Relaxed structures: Pnma SrCO3(001) on P21/c Ba2Bi2O5(100)

3 cells of SrCO3(001) on 2 of Ba2Bi2O5(100), with [100] along [001]; the film is strained by +2.6% and −1.6% in the plane and +0.1% along its normal. The learned potential PET-MAD placed the film on the substrate, for up to three pairs of terminations. DFT then relaxed up to 6 Å on each side of the interface, with the rest of the substrate held and the rest of the film rigid, and the same atoms of each slab alone.

The interface (24 Ba, 24 Bi, 30 C, 150 O and 30 Sr atoms), relaxed in r2SCAN+rVV10:
258
Lattice="6.07 0 0 0 15.0854 0 0 0 56" pbc="T T F"
O 1.804 7.068 6.722
O 1.804 14.611 6.722
Bi 3.827 6.725 7.126
Bi 3.827 14.268 7.126
Bi 0.98 4.936 7.276
Bi 0.98 12.479 7.276
O 2.829 5.273 8.39
O 2.829 12.815 8.39
O 3.885 0.668 8.544
O 3.885 8.211 8.544
O 0.858 3.203 8.557
O 5.747 5.824 8.64
O 0.858 10.746 8.557
O 5.747 13.366 8.64
Ba 1.096 0.698 8.914
Ba 1.096 8.241 8.914
Ba 4.251 3.17 9.049
Ba 4.251 10.713 9.049
Ba 1.201 4.37 10.9
Ba 4.249 6.971 10.865
Ba 1.201 11.913 10.9
Ba 4.249 14.513 10.865
O 5.733 1.786 11.28
O 2.713 2.034 11.318
O 4.399 4.449 11.324
O 1.421 6.91 11.27
O 5.733 9.328 11.28
O 2.713 9.577 11.318
O 4.399 11.992 11.324
O 1.421 14.453 11.27
Bi 1.514 0.923 12.632
Bi 4.549 2.849 12.632
Bi 1.514 8.466 12.632
Bi 4.549 10.391 12.632
O 3.368 0 13.549
O 0.333 3.771 13.549
O 3.368 7.543 13.549
O 0.333 11.314 13.549
Bi 2.187 4.694 14.466
Bi 5.221 6.62 14.466
Bi 2.187 12.237 14.466
Bi 5.221 14.163 14.466
O 5.338 0.665 15.789
O 2.303 3.107 15.789
O 4.019 5.541 15.807
O 0.984 5.773 15.807
O 5.338 8.207 15.789
O 2.303 10.649 15.789
O 4.019 13.084 15.807
O 0.984 13.316 15.807
Ba 2.496 0.582 16.194
Ba 5.531 3.19 16.194
Ba 2.496 8.124 16.194
Ba 5.531 10.732 16.194
Ba 2.555 4.353 18.119
Ba 5.59 6.961 18.119
Ba 2.555 11.896 18.119
Ba 5.59 14.504 18.119
O 1.033 1.77 18.505
O 4.068 2.001 18.505
O 5.784 4.436 18.524
O 2.748 6.878 18.524
O 1.033 9.313 18.505
O 4.068 9.544 18.505
O 5.784 11.979 18.524
O 2.748 14.421 18.524
Bi 2.865 0.923 19.846
Bi 5.9 2.849 19.846
Bi 2.865 8.466 19.846
Bi 5.9 10.391 19.846
O 4.719 0 20.763
O 1.684 3.771 20.763
O 4.719 7.543 20.763
O 1.684 11.314 20.763
Bi 3.538 4.694 21.68
Bi 0.503 6.62 21.68
Bi 3.538 12.237 21.68
Bi 0.503 14.163 21.68
O 0.731 0.685 22.966
O 3.667 3.111 22.989
O 5.358 5.555 22.986
O 2.317 5.739 23.046
O 0.648 8.209 22.995
O 2.324 13.33 22.986
O 3.651 10.704 23.053
O 5.373 13.175 23.082
Ba 3.866 0.605 23.304
Ba 3.825 8.145 23.351
Ba 0.762 3.216 23.495
Ba 0.786 10.737 23.469
Ba 3.878 4.531 25.317
Ba 0.822 6.953 25.336
Ba 0.894 14.562 25.277
Ba 3.915 11.991 25.402
O 5.261 1.704 25.476
O 4.188 7.028 25.607
O 0.383 4.471 25.749
O 5.389 9.629 25.714
O 2.216 9.168 25.836
O 1.056 12.049 25.776
O 3.507 14.534 25.792
O 2.288 2.163 26.102
Bi 3.942 1.123 26.887
Bi 4.008 8.652 26.973
Bi 1.126 10.521 27.163
Bi 1.081 3.498 27.435
O 2.54 4.917 27.542
O 3.215 10.863 27.602
Sr 3.421 5.574 29.735
O 2.539 8.168 29.666
O 2.59 2.896 29.753
O 2.591 13.211 29.852
Sr 3.551 10.714 29.976
Sr 3.513 0.498 30.184
O 5.471 1.94 30.444
O 5.436 4.184 30.381
O 5.349 6.977 30.435
O 5.448 9.221 30.459
O 5.539 12.031 30.526
O 5.486 14.271 30.584
C 2.383 8.116 30.933
C 2.394 3.028 31.014
C 5.437 3.08 31.031
C 5.412 8.091 31.06
C 2.388 13.149 31.108
C 5.496 13.13 31.176
O 2.33 4.186 31.564
O 2.319 6.981 31.55
O 2.369 9.199 31.645
O 2.348 12.021 31.729
O 2.347 1.976 31.767
O 2.321 14.235 31.82
O 5.435 3.109 32.334
Sr 0.338 5.606 32.431
O 5.472 8.076 32.366
Sr 0.363 0.587 32.545
Sr 0.381 10.583 32.49
O 5.488 13.104 32.475
Sr 3.352 8.087 33.825
O 4.287 0.529 33.906
Sr 3.355 3.092 33.876
O 4.292 5.551 33.906
O 4.294 10.577 33.906
Sr 3.365 13.103 33.91
O 1.53 1.629 34.738
O 1.121 4.477 34.704
O 1.53 6.657 34.738
O 1.121 9.505 34.704
O 1.53 11.686 34.738
O 1.121 14.534 34.704
C 4.361 0.531 35.191
C 4.361 5.559 35.191
C 4.361 10.588 35.191
C 1.325 0.532 35.374
C 1.325 5.561 35.374
C 1.325 10.589 35.374
O 4.563 1.628 35.827
O 4.563 6.657 35.827
O 4.563 11.685 35.827
O 4.162 4.473 35.861
O 4.162 9.502 35.861
O 4.162 14.53 35.861
O 1.263 0.523 36.664
Sr 0.316 3.057 36.699
O 1.263 5.552 36.664
Sr 0.316 8.086 36.699
O 1.263 10.58 36.664
Sr 0.316 13.114 36.699
Sr 3.407 0.534 38.071
O 2.459 3.072 38.105
Sr 3.407 5.563 38.071
O 2.459 8.101 38.105
Sr 3.407 10.591 38.071
O 2.459 13.129 38.105
O 5.221 1.967 38.944
O 5.642 4.146 38.909
O 5.221 6.995 38.944
O 5.642 9.175 38.909
O 5.221 12.024 38.944
O 5.642 14.204 38.909
C 2.397 3.063 39.396
C 2.397 8.092 39.396
C 2.397 13.12 39.396
C 5.432 3.063 39.58
C 5.432 8.092 39.58
C 5.432 13.12 39.58
O 2.192 1.966 40.031
O 2.192 6.994 40.031
O 2.192 12.023 40.031
O 2.602 4.147 40.068
O 2.602 9.175 40.068
O 2.602 14.204 40.068
Sr 0.372 0.537 40.906
O 5.495 3.072 40.871
Sr 0.372 5.566 40.906
O 5.495 8.101 40.871
Sr 0.372 10.594 40.906
O 5.495 13.129 40.871
O 4.297 0.524 42.313
Sr 3.351 3.061 42.277
O 4.297 5.552 42.313
Sr 3.351 8.089 42.277
O 4.297 10.581 42.313
Sr 3.351 13.118 42.277
O 1.53 1.629 43.15
O 1.121 4.477 43.116
O 1.53 6.657 43.15
O 1.121 9.505 43.116
O 1.53 11.686 43.15
O 1.121 14.534 43.116
C 4.361 0.531 43.603
C 4.361 5.559 43.603
C 4.361 10.588 43.603
C 1.325 0.532 43.786
C 1.325 5.561 43.786
C 1.325 10.589 43.786
O 4.563 1.628 44.239
O 4.563 6.657 44.239
O 4.563 11.685 44.239
O 4.162 4.473 44.273
O 4.162 9.502 44.273
O 4.162 14.53 44.273
O 1.249 0.525 45.07
Sr 0.315 3.07 45.104
O 1.249 5.553 45.07
Sr 0.315 8.098 45.104
O 1.249 10.582 45.07
Sr 0.315 13.127 45.104
Sr 3.401 0.56 46.468
O 2.471 3.056 46.509
Sr 3.401 5.589 46.468
O 2.471 8.085 46.509
Sr 3.401 10.617 46.468
O 2.471 13.113 46.509
O 5.389 4.175 47.346
O 5.389 9.204 47.346
O 5.389 14.232 47.346
O 5.383 1.96 47.356
O 5.383 6.989 47.356
O 5.383 12.017 47.356
C 2.379 3.068 47.804
C 2.379 8.097 47.804
C 2.379 13.125 47.804
C 5.449 3.07 48.015
C 5.449 8.099 48.015
C 5.449 13.127 48.015
O 2.351 1.954 48.434
O 2.351 4.197 48.411
O 2.351 6.983 48.434
O 2.351 9.225 48.411
O 2.351 12.011 48.434
O 2.351 14.253 48.411
Sr 0.463 0.556 49.031
Sr 0.463 5.585 49.031
Sr 0.463 10.613 49.031
O 5.659 3.075 49.273
O 5.659 8.104 49.273
O 5.659 13.132 49.273

The strained slab of Pnma SrCO3(001) alone (30 C, 90 O and 30 Sr atoms), relaxed in r2SCAN+rVV10:
150
Lattice="6.07 0 0 0 15.0854 0 0 0 33.6" pbc="T T F"
O 2.616 3.085 7.022
O 2.616 8.113 7.021
O 2.616 13.142 7.022
Sr 3.492 0.563 7.239
Sr 3.492 5.592 7.239
Sr 3.492 10.62 7.239
O 5.381 1.959 7.859
O 5.382 4.204 7.881
O 5.381 6.987 7.86
O 5.382 9.232 7.881
O 5.381 12.016 7.86
O 5.382 14.261 7.881
C 2.416 3.08 8.281
C 2.416 8.108 8.281
C 2.416 13.136 8.281
C 5.415 3.075 8.486
C 5.414 8.104 8.486
C 5.414 13.132 8.486
O 2.356 1.966 8.94
O 2.356 6.995 8.94
O 2.356 12.023 8.94
O 2.358 4.188 8.95
O 2.359 9.216 8.95
O 2.358 14.245 8.95
Sr 0.37 0.568 9.816
O 5.511 3.064 9.784
Sr 0.37 5.596 9.816
O 5.511 8.092 9.784
Sr 0.37 10.625 9.816
O 5.511 13.121 9.784
O 4.286 0.528 11.218
Sr 3.352 3.071 11.175
O 4.286 5.556 11.218
Sr 3.352 8.1 11.175
O 4.286 10.585 11.218
Sr 3.352 13.128 11.175
O 1.532 1.633 12.049
O 1.123 4.48 12.015
O 1.532 6.661 12.049
O 1.123 9.509 12.015
O 1.532 11.69 12.049
O 1.123 14.537 12.015
C 4.363 0.534 12.503
C 4.363 5.563 12.503
C 4.363 10.591 12.503
C 1.327 0.536 12.685
C 1.327 5.564 12.685
C 1.327 10.593 12.685
O 4.565 1.632 13.139
O 4.565 6.66 13.139
O 4.565 11.689 13.139
O 4.164 4.477 13.173
O 4.164 9.506 13.173
O 4.164 14.534 13.173
O 1.265 0.527 13.976
Sr 0.318 3.061 14.011
O 1.265 5.555 13.976
Sr 0.318 8.089 14.011
O 1.265 10.584 13.976
Sr 0.318 13.118 14.011
Sr 3.409 0.538 15.382
O 2.461 3.076 15.417
Sr 3.409 5.566 15.382
O 2.461 8.104 15.417
Sr 3.409 10.595 15.382
O 2.461 13.133 15.417
O 5.644 4.15 16.221
O 5.644 9.179 16.221
O 5.644 14.207 16.221
O 5.223 1.97 16.255
O 5.223 6.999 16.255
O 5.223 12.027 16.255
C 2.399 3.067 16.708
C 2.399 8.095 16.708
C 2.399 13.124 16.708
C 5.434 3.067 16.891
C 5.434 8.095 16.891
C 5.434 13.124 16.891
O 2.194 1.969 17.343
O 2.194 6.998 17.343
O 2.194 12.026 17.343
O 2.604 4.15 17.38
O 2.604 9.179 17.38
O 2.604 14.207 17.38
Sr 0.374 0.541 18.217
O 5.497 3.076 18.182
Sr 0.374 5.569 18.217
O 5.497 8.104 18.182
Sr 0.374 10.598 18.217
O 5.497 13.133 18.182
O 4.299 0.527 19.624
Sr 3.353 3.064 19.589
O 4.299 5.556 19.624
Sr 3.353 8.093 19.589
O 4.299 10.584 19.624
Sr 3.353 13.122 19.589
O 1.123 4.48 20.427
O 1.123 9.509 20.427
O 1.123 14.537 20.427
O 1.532 1.633 20.461
O 1.532 6.661 20.461
O 1.532 11.69 20.461
C 4.363 0.534 20.915
C 4.363 5.563 20.915
C 4.363 10.591 20.915
C 1.327 0.536 21.097
C 1.327 5.564 21.097
C 1.327 10.593 21.097
O 4.565 1.632 21.551
O 4.164 4.477 21.585
O 4.565 6.66 21.551
O 4.164 9.506 21.585
O 4.565 11.689 21.551
O 4.164 14.534 21.585
O 1.251 0.528 22.381
Sr 0.317 3.073 22.415
O 1.251 5.557 22.381
Sr 0.317 8.102 22.415
O 1.251 10.585 22.381
Sr 0.317 13.13 22.415
Sr 3.403 0.564 23.779
O 2.473 3.06 23.82
Sr 3.403 5.592 23.779
O 2.473 8.088 23.82
Sr 3.403 10.621 23.779
O 2.473 13.117 23.82
O 5.385 1.964 24.667
O 5.391 4.179 24.657
O 5.385 6.993 24.667
O 5.391 9.207 24.657
O 5.385 12.021 24.667
O 5.391 14.236 24.657
C 2.381 3.072 25.116
C 2.381 8.1 25.116
C 2.381 13.129 25.116
C 5.451 3.074 25.327
C 5.451 8.102 25.327
C 5.451 13.131 25.327
O 2.353 1.958 25.746
O 2.353 4.2 25.723
O 2.353 6.986 25.746
O 2.353 9.229 25.723
O 2.353 12.015 25.746
O 2.353 14.257 25.723
Sr 0.465 0.56 26.342
Sr 0.465 5.588 26.342
Sr 0.465 10.617 26.342
O 5.661 3.079 26.584
O 5.661 8.108 26.584
O 5.661 13.136 26.584
